Relaxed surfaces of Sr3MoO6 (P21/c)

Miller indices refer to the conventional cell with roughly a = 10.1 Å, b = 6.0 Å, c = 9.9 Å, beta = 109.6°. A slab's termination, or an adsorbate's site, needn't be the most stable one. Unless it was free, the lattice is the bulk crystal's, which may come from another functional.

A (11-1) slab (8 Mo, 48 O and 24 Sr atoms), relaxed in r2SCAN:
80
Lattice="11.568 0 0 -5.6084 10.1479 0 0 0 24.9335" pbc="T T F"
Sr 0.679 7.305 6.726
Sr 8.166 1.538 7.234
O 1.836 9.348 7.222
O 0.929 2.763 7.315
O 6.92 3.658 7.309
Sr 2.875 4.371 7.43
O -3.766 7.457 7.624
O -2.915 10.099 7.582
O 4.568 8.437 7.665
Sr 0.142 0.381 7.85
O -0.127 5.26 7.811
O 4.42 2.622 7.912
O -1.094 8.1 7.946
Sr 5.179 0.309 7.989
O 9.912 2.952 7.951
Sr -2.713 5.23 8.066
O 2.344 6.855 8.238
Mo -2.82 8.614 8.647
Mo 0.022 3.567 8.689
O 4.753 5.106 8.657
Mo 3.057 8.587 8.695
Mo 5.812 3.542 8.835
O 9.345 0.247 9.068
O 6.759 1.808 9.148
Sr 6.077 7.001 9.389
O 1.66 4.09 9.52
O -4.355 9.269 9.615
O 7.168 4.646 9.712
O 0.077 1.991 9.816
O -2.605 7.214 10.025
O 1.566 8.913 9.954
O -1.629 9.839 10.004
Sr -0.141 6.922 10.131
O -1.137 4.425 10.189
O 3.967 7.86 10.214
Sr 9.012 2.349 10.293
Sr 2.687 1.81 10.378
O 4.969 3.188 10.54
Sr 3.329 5.276 10.733
Sr 6.048 0.645 11.21
Sr 5.511 9.968 11.236
Sr 8.234 5.324 11.722
O 6.596 7.421 11.911
Sr -2.696 8.797 12.06
O 7.592 2.749 12.233
O 1.131 6.185 12.249
Sr 2.547 8.262 12.152
Sr 0.138 3.685 12.31
O 1.625 0.774 12.44
O 2.6 3.395 12.417
O 9.995 1.699 12.491
O -0.085 8.618 12.628
O 4.397 5.96 12.738
O 4.35 1.343 12.833
O -1.669 6.522 12.926
Sr 5.488 3.607 13.072
O 4.801 8.801 13.297
O 7.824 0.214 13.38
Mo 5.749 7.068 13.616
Mo 2.812 1.993 13.796
Mo 8.503 2.021 13.752
O 6.81 5.506 13.794
Mo -0.029 7.043 13.754
O 9.211 3.755 14.208
Sr 2.704 5.378 14.379
Sr 0.42 0.155 14.456
O 1.084 2.51 14.493
O 1.65 7.656 14.491
O 7.136 7.989 14.542
Sr 5.458 0.079 14.596
O 0.122 5.347 14.624
O 6.991 2.172 14.782
O 3.752 3.153 14.824
O 2.906 0.511 14.863
Sr -2.882 6.244 15.019
O 4.638 6.951 15.139
O -0.933 7.843 15.131
O 9.726 1.261 15.224
Sr 3.394 9.071 15.213
Sr -0.686 3.307 15.716

A (11-1) slab with H added as an adsorbate (1 H, 8 Mo, 48 O and 24 Sr atoms, net moment 1 μB), relaxed in r2SCAN with the first 24 atoms held:
81
Lattice="11.568 0 0 -5.6084 10.1479 0 0 0 24.9335" pbc="T T F"
Sr 0.679 7.305 6.726
Sr 8.166 1.538 7.234
O 1.836 9.348 7.222
O 0.929 2.763 7.315
O 6.92 3.658 7.309
Sr 2.875 4.371 7.43
O -3.766 7.457 7.624
O -2.915 10.099 7.582
O 4.568 8.437 7.665
Sr 0.142 0.381 7.85
O -0.127 5.26 7.811
O 4.42 2.622 7.912
O -1.094 8.1 7.946
Sr 5.179 0.309 7.989
O 9.912 2.952 7.951
Sr -2.713 5.23 8.066
O 2.344 6.855 8.238
Mo -2.82 8.614 8.647
Mo 0.022 3.567 8.689
O 4.753 5.106 8.657
Mo 3.057 8.587 8.695
Mo 5.812 3.542 8.835
O 9.345 0.247 9.068
O 6.759 1.808 9.148
Sr 6.073 7.001 9.379
O 1.658 4.084 9.531
O -4.361 9.267 9.606
O 7.171 4.639 9.716
O 0.071 1.988 9.815
O -2.613 7.216 10.029
O 1.57 8.922 9.959
O -1.631 9.831 10.002
Sr -0.139 6.942 10.139
O -1.139 4.428 10.188
O 3.964 7.864 10.22
Sr 9.011 2.365 10.268
Sr 2.687 1.803 10.388
O 4.972 3.178 10.535
Sr 3.313 5.308 10.73
Sr 6.027 0.639 11.211
Sr 5.556 9.935 11.247
Sr 8.221 5.352 11.721
O 6.589 7.43 11.909
Sr -2.679 8.795 12.085
O 7.62 2.671 12.247
O 1.174 6.193 12.195
Sr 2.544 8.279 12.175
Sr 0.226 3.771 12.277
O 1.621 0.752 12.443
O 2.637 3.393 12.41
O 10.087 1.757 12.481
O -0.079 8.604 12.625
O 4.402 5.961 12.736
O 4.336 1.311 12.828
O -1.661 6.493 12.929
Sr 5.477 3.584 13.008
O 4.79 8.813 13.324
O 7.794 0.276 13.498
Mo 5.753 7.058 13.62
Mo 8.683 1.944 13.684
Mo 2.805 1.997 13.806
O 6.803 5.485 13.796
Mo -0.024 7.023 13.758
O 9.054 3.66 14.355
Sr 2.736 5.374 14.404
Sr 0.465 0.123 14.509
O 1.089 2.507 14.472
O 0.14 5.296 14.541
O 1.665 7.629 14.487
O 7.16 7.968 14.523
Sr 5.38 0.054 14.651
O 3.783 3.147 14.809
O 2.911 0.512 14.878
O 6.872 2.112 14.938
Sr -2.886 6.215 15.088
O 4.654 6.945 15.146
O -0.923 7.809 15.136
O 9.803 1.203 15.167
Sr 3.396 9.035 15.288
H 6.938 2.881 15.51
Sr -0.672 3.32 15.8

A (11-1) slab with H added as an adsorbate (1 H, 8 Mo, 48 O and 24 Sr atoms, net moment 1 μB), relaxed in r2SCAN with the first 24 atoms held:
81
Lattice="11.568 0 0 -5.6084 10.1479 0 0 0 24.9335" pbc="T T F"
Sr 0.679 7.305 6.726
Sr 8.166 1.538 7.234
O 1.836 9.348 7.222
O 0.929 2.763 7.315
O 6.92 3.658 7.309
Sr 2.875 4.371 7.43
O -3.766 7.457 7.624
O -2.915 10.099 7.582
O 4.568 8.437 7.665
Sr 0.142 0.381 7.85
O -0.127 5.26 7.811
O 4.42 2.622 7.912
O -1.094 8.1 7.946
Sr 5.179 0.309 7.989
O 9.912 2.952 7.951
Sr -2.713 5.23 8.066
O 2.344 6.855 8.238
Mo -2.82 8.614 8.647
Mo 0.022 3.567 8.689
O 4.753 5.106 8.657
Mo 3.057 8.587 8.695
Mo 5.812 3.542 8.835
O 9.345 0.247 9.068
O 6.759 1.808 9.148
Sr 6.055 6.999 9.291
O 1.661 4.099 9.523
O -4.369 9.254 9.609
O 7.161 4.665 9.711
O 0.079 1.989 9.813
O 1.577 8.916 9.943
O -2.59 7.229 10.028
O -1.632 9.86 9.991
Sr -0.127 6.904 10.125
O -1.154 4.422 10.202
O 3.986 7.86 10.224
Sr 9.007 2.333 10.28
Sr 2.689 1.827 10.395
O 4.965 3.209 10.545
Sr 3.309 5.278 10.768
Sr 6.066 0.655 11.221
Sr 5.502 9.996 11.216
Sr 8.329 5.241 11.717
O 6.67 7.43 11.845
Sr -2.59 8.868 12.05
O 7.564 2.714 12.194
O 1.127 6.166 12.212
Sr 2.512 8.253 12.159
Sr 0.113 3.668 12.343
O 1.571 0.767 12.435
O 2.598 3.401 12.436
O 9.976 1.64 12.453
O -0.079 8.623 12.589
O 4.31 1.316 12.81
O 4.356 6.049 12.841
O -1.724 6.577 12.933
Sr 5.478 3.574 13.082
O 4.772 8.716 13.345
O 7.794 0.193 13.391
Mo 5.837 7.098 13.402
Mo 8.501 2.013 13.74
Mo -0.053 7.045 13.744
Mo 2.78 1.982 13.816
O 6.782 5.517 13.765
O 9.244 3.746 14.082
Sr 2.607 5.318 14.438
Sr 0.366 0.179 14.472
O 1.07 2.523 14.512
O 1.646 7.627 14.475
Sr 5.442 0.082 14.593
O 0.072 5.345 14.579
O 6.983 7.945 14.609
O 6.982 2.203 14.745
O 2.858 0.462 14.823
O 3.759 3.108 14.836
Sr -2.865 6.236 15.078
O -0.939 7.882 15.113
O 9.69 1.263 15.186
Sr 3.309 9.082 15.263
O 4.487 6.865 15.414
Sr -0.762 3.346 15.79
H 5.075 6.565 16.112

A (11-1) slab with H added as an adsorbate (1 H, 8 Mo, 48 O and 24 Sr atoms, net moment 1 μB), relaxed in r2SCAN with the first 24 atoms held:
81
Lattice="11.568 0 0 -5.6084 10.1479 0 0 0 24.9335" pbc="T T F"
Sr 0.679 7.305 6.726
Sr 8.166 1.538 7.234
O 1.836 9.348 7.222
O 0.929 2.763 7.315
O 6.92 3.658 7.309
Sr 2.875 4.371 7.43
O -3.766 7.457 7.624
O -2.915 10.099 7.582
O 4.568 8.437 7.665
Sr 0.142 0.381 7.85
O -0.127 5.26 7.811
O 4.42 2.622 7.912
O -1.094 8.1 7.946
Sr 5.179 0.309 7.989
O 9.912 2.952 7.951
Sr -2.713 5.23 8.066
O 2.344 6.855 8.238
Mo -2.82 8.614 8.647
Mo 0.022 3.567 8.689
O 4.753 5.106 8.657
Mo 3.057 8.587 8.695
Mo 5.812 3.542 8.835
O 9.345 0.247 9.068
O 6.759 1.808 9.148
Sr 6.091 6.991 9.401
O 1.655 4.103 9.53
O -4.351 9.273 9.614
O 7.17 4.641 9.719
O 0.082 1.999 9.826
O -2.605 7.214 10.015
O 1.564 8.893 9.979
O -1.62 9.837 10.01
Sr -0.153 6.889 10.091
O -1.14 4.425 10.178
O 3.972 7.863 10.212
Sr 8.992 2.351 10.281
Sr 2.724 1.814 10.36
O 4.968 3.189 10.537
Sr 3.347 5.286 10.739
Sr 6.055 0.654 11.233
Sr 5.5 9.947 11.214
Sr 8.284 5.316 11.751
O 6.58 7.428 11.893
Sr -2.725 8.808 12.081
O 7.583 2.746 12.208
Sr 0.171 3.518 12.195
Sr 2.59 8.278 12.186
O 1.076 6.156 12.269
O 1.607 0.873 12.42
O 2.637 3.456 12.402
O 9.998 1.664 12.451
O 4.353 1.401 12.841
O 4.38 6.012 12.758
O -0.144 8.719 12.801
O -1.738 6.633 12.926
Sr 5.506 3.664 13.059
O 4.801 8.833 13.301
O 7.816 0.25 13.381
Mo 5.778 7.107 13.627
Mo 8.518 2.042 13.732
Mo 0.034 7.044 13.67
Mo 2.832 2.063 13.788
O 6.826 5.55 13.821
O 9.278 3.783 14.074
Sr 0.397 0.249 14.417
Sr 2.73 5.421 14.437
O 1.087 2.653 14.469
O 1.73 7.676 14.511
O -4.397 8.077 14.478
Sr 5.477 0.188 14.654
O 7.033 2.257 14.783
O 3.787 3.2 14.827
O 2.854 0.596 14.86
O -0.029 5.616 14.915
Sr -2.818 6.335 15.01
O 9.724 1.32 15.203
O 4.696 6.988 15.166
Sr 3.414 9.092 15.235
O -0.978 8.078 15.428
Sr -0.707 3.398 15.691
H -0.375 7.681 16.067
